Relaxed surfaces of Hf4C3O (Cmmm)

Miller indices refer to the conventional cell with roughly a = 6.6 Å, b = 9.2 Å, c = 3.3 Å. A slab's termination, or an adsorbate's site, needn't be the most stable one. Unless it was free, the lattice is the bulk crystal's, which may come from another functional.

A (201) slab with H added as an adsorbate (12 C, 1 H, 16 Hf and 4 O atoms), relaxed in r2SCAN with the first 16 atoms held:
33
Lattice="6.5275 0 0 0.0181 6.5275 0 0 0 22.0511" pbc="T T F"
C 4.102 0.81 6.256
C 0.822 4.099 6.256
C 4.107 4.095 6.343
O 0.813 0.811 6.378
Hf 2.504 2.497 6.407
Hf 5.707 2.471 6.428
Hf 2.487 5.7 6.428
Hf 5.674 5.658 6.397
O 5.747 5.731 8.493
C 2.464 2.457 8.584
C 5.721 2.458 8.579
Hf 4.047 4.036 8.637
C 2.474 5.714 8.579
Hf 0.874 0.871 8.684
Hf 4.047 0.863 8.662
Hf 0.874 4.045 8.662
Hf 2.435 2.429 10.866
Hf 5.753 2.446 10.911
O 4.106 4.095 10.925
Hf 2.462 5.746 10.911
C 0.825 0.823 10.968
C 4.102 0.822 10.973
C 0.833 4.1 10.973
Hf 5.778 5.762 10.961
Hf 0.803 0.8 13.146
Hf 4.118 0.825 13.136
Hf 0.836 4.116 13.136
O 2.499 2.492 13.167
C 5.738 5.722 13.222
C 5.736 2.471 13.253
C 2.487 5.729 13.253
Hf 4.155 4.143 13.519
H 3.961 3.95 15.346

A (201) slab with H added as an adsorbate (12 C, 1 H, 16 Hf and 4 O atoms), relaxed in r2SCAN with the first 16 atoms held:
33
Lattice="6.5275 0 0 0.0181 6.5275 0 0 0 22.0511" pbc="T T F"
C 4.102 0.81 6.256
C 0.822 4.099 6.256
C 4.107 4.095 6.343
O 0.813 0.811 6.378
Hf 2.504 2.497 6.407
Hf 5.707 2.471 6.428
Hf 2.487 5.7 6.428
Hf 5.674 5.658 6.397
O 5.747 5.731 8.493
C 2.464 2.457 8.584
C 5.721 2.458 8.579
Hf 4.047 4.036 8.637
C 2.474 5.714 8.579
Hf 0.874 0.871 8.684
Hf 4.047 0.863 8.662
Hf 0.874 4.045 8.662
Hf 2.413 2.405 10.866
Hf 5.764 2.413 10.882
Hf 2.43 5.759 10.87
Hf 5.795 5.77 10.901
C 0.824 0.826 10.959
C 4.096 0.823 10.963
C 0.831 4.086 10.972
O 4.092 4.072 11.033
Hf 0.815 0.751 13.122
Hf 4.097 0.766 13.097
Hf 0.845 4.137 13.111
Hf 4.129 4.198 13.11
O 2.503 2.471 13.193
C 5.735 5.709 13.218
C 2.496 5.707 13.305
C 5.746 2.462 13.389
H 5.289 2.505 14.424

A (201) slab (12 C, 16 Hf and 4 O atoms), relaxed in r2SCAN with the first 16 atoms held:
32
Lattice="6.5275 0 0 0.0181 6.5275 0 0 0 22.0511" pbc="T T F"
C 4.102 0.81 6.256
C 0.822 4.099 6.256
C 4.107 4.095 6.343
O 0.813 0.811 6.378
Hf 2.504 2.497 6.407
Hf 5.707 2.471 6.428
Hf 2.487 5.7 6.428
Hf 5.674 5.658 6.397
O 5.747 5.731 8.493
C 2.464 2.457 8.584
C 5.721 2.458 8.579
Hf 4.047 4.036 8.637
C 2.474 5.714 8.579
Hf 0.874 0.871 8.684
Hf 4.047 0.863 8.662
Hf 0.874 4.045 8.662
Hf 2.413 2.407 10.862
Hf 5.767 2.415 10.886
Hf 2.431 5.76 10.886
Hf 5.784 5.768 10.914
C 0.823 0.821 10.968
C 4.093 0.819 10.974
C 0.831 4.091 10.974
O 4.084 4.073 11.065
Hf 0.782 0.78 13.142
Hf 4.106 0.808 13.123
Hf 0.819 4.104 13.123
O 2.474 2.467 13.175
Hf 4.159 4.148 13.158
C 5.725 5.709 13.213
C 5.713 2.468 13.298
C 2.483 5.706 13.298

A (201) slab with N added as an adsorbate (12 C, 16 Hf, 1 N and 4 O atoms), relaxed in r2SCAN with the first 16 atoms held:
33
Lattice="6.5275 0 0 0.0181 6.5275 0 0 0 22.0511" pbc="T T F"
C 4.102 0.81 6.256
C 0.822 4.099 6.256
C 4.107 4.095 6.343
O 0.813 0.811 6.378
Hf 2.504 2.497 6.407
Hf 5.707 2.471 6.428
Hf 2.487 5.7 6.428
Hf 5.674 5.658 6.397
O 5.747 5.731 8.493
C 2.464 2.457 8.584
C 5.721 2.458 8.579
Hf 4.047 4.036 8.637
C 2.474 5.714 8.579
Hf 0.874 0.871 8.684
Hf 4.047 0.863 8.662
Hf 0.874 4.045 8.662
Hf 2.413 2.409 10.87
Hf 5.766 2.445 10.893
Hf 2.431 5.738 10.908
Hf 5.787 5.768 10.933
C 0.822 0.816 10.96
C 4.092 0.816 10.96
C 0.828 4.098 10.97
O 4.094 4.078 11.036
Hf 0.77 0.837 13.132
Hf 4.133 0.844 13.11
O 2.477 2.381 13.076
Hf 0.819 4.134 13.218
C 5.728 5.739 13.205
C 5.714 2.49 13.308
Hf 4.142 4.161 13.256
C 2.471 5.816 13.365
N 2.498 4.776 14.356

A (201) slab with N added as an adsorbate (12 C, 16 Hf, 1 N and 4 O atoms), relaxed in r2SCAN with the first 16 atoms held:
33
Lattice="6.5275 0 0 0.0181 6.5275 0 0 0 22.0511" pbc="T T F"
C 4.102 0.81 6.256
C 0.822 4.099 6.256
C 4.107 4.095 6.343
O 0.813 0.811 6.378
Hf 2.504 2.497 6.407
Hf 5.707 2.471 6.428
Hf 2.487 5.7 6.428
Hf 5.674 5.658 6.397
O 5.747 5.731 8.493
C 2.464 2.457 8.584
C 5.721 2.458 8.579
Hf 4.047 4.036 8.637
C 2.474 5.714 8.579
Hf 0.874 0.871 8.684
Hf 4.047 0.863 8.662
Hf 0.874 4.045 8.662
Hf 2.429 2.423 10.851
Hf 5.759 2.43 10.893
Hf 2.445 5.753 10.893
C 0.824 0.822 10.971
C 4.094 0.834 10.974
C 0.846 4.092 10.974
O 4.081 4.07 11.038
Hf 5.773 5.757 10.991
C 5.754 5.738 13.047
Hf 0.838 0.836 13.121
Hf 4.115 0.802 13.159
O 2.489 2.482 13.189
Hf 0.814 4.113 13.159
C 5.715 2.443 13.269
Hf 4.166 4.155 13.299
C 2.459 5.708 13.269
N 5.472 5.457 14.37
